Relaxed structures: NbCo7

One point defect at a time was put into NbCo7: Co vacancy (next to 12 Co); Nb vacancy; Co-on-Nb antisite. The perfect cell has 32 atoms. Its lattice was held, and the atoms relaxed.

A neutral Co vacancy (next to 12 Co) in NbCo7 (Fm-3m), 32-atom cell, spin-polarized, relaxed in PBEsol:
{"group": "Pm-3m", "cell": {"a": 7.083}, "sites": [["Co", "3d", 0, 0, 0.5], ["Co", "12i", 0, 0.2497, 0.2497], ["Co", "12j", 0.2529, 0.2529, 0.5], ["Nb", "1a", 0, 0, 0], ["Nb", "3c", 0, 0.5, 0.5]]}

A neutral Co vacancy (next to 12 Co) in NbCo7 (Fm-3m), 32-atom cell, spin-polarized, relaxed in r2SCAN:
{"group": "Pm-3m", "cell": {"a": 7.17}, "sites": [["Co", "3d", 0, 0, 0.5], ["Co", "12i", 0, 0.2499, 0.2499], ["Co", "12j", 0.252, 0.252, 0.5], ["Nb", "1a", 0, 0, 0], ["Nb", "3c", 0, 0.5, 0.5]]}

A neutral Nb vacancy in NbCo7 (Fm-3m), 32-atom cell, spin-polarized, relaxed in PBEsol:
{"group": "Pm-3m", "cell": {"a": 7.083}, "sites": [["Co", "1b", 0.5, 0.5, 0.5], ["Co", "3d", 0, 0, 0.5], ["Co", "12i", 0, 0.2384, 0.2384], ["Co", "12j", 0.2494, 0.2494, 0.5], ["Nb", "3c", 0, 0.5, 0.5]]}

A neutral Nb vacancy in NbCo7 (Fm-3m), 32-atom cell, spin-polarized, relaxed in r2SCAN:
{"group": "Pm-3m", "cell": {"a": 7.17}, "sites": [["Co", "1b", 0.5, 0.5, 0.5], ["Co", "3d", 0, 0, 0.5], ["Co", "12i", 0, 0.2409, 0.2409], ["Co", "12j", 0.2502, 0.2502, 0.5], ["Nb", "3c", 0, 0.5, 0.5]]}

A neutral Co-on-Nb antisite in NbCo7 (Fm-3m), 32-atom cell, spin-polarized, relaxed in PBEsol:
{"group": "Pm-3m", "cell": {"a": 7.083}, "sites": [["Co", "1a", 0, 0, 0], ["Co", "1b", 0.5, 0.5, 0.5], ["Co", "3d", 0, 0, 0.5], ["Co", "12i", 0, 0.2427, 0.2427], ["Co", "12j", 0.2492, 0.2492, 0.5], ["Nb", "3c", 0, 0.5, 0.5]]}

A neutral Co-on-Nb antisite in NbCo7 (Fm-3m), 32-atom cell, spin-polarized, relaxed in r2SCAN:
{"group": "Pm-3m", "cell": {"a": 7.17}, "sites": [["Co", "1a", 0, 0, 0], ["Co", "1b", 0.5, 0.5, 0.5], ["Co", "3d", 0, 0, 0.5], ["Co", "12i", 0, 0.2435, 0.2435], ["Co", "12j", 0.2497, 0.2497, 0.5], ["Nb", "3c", 0, 0.5, 0.5]]}
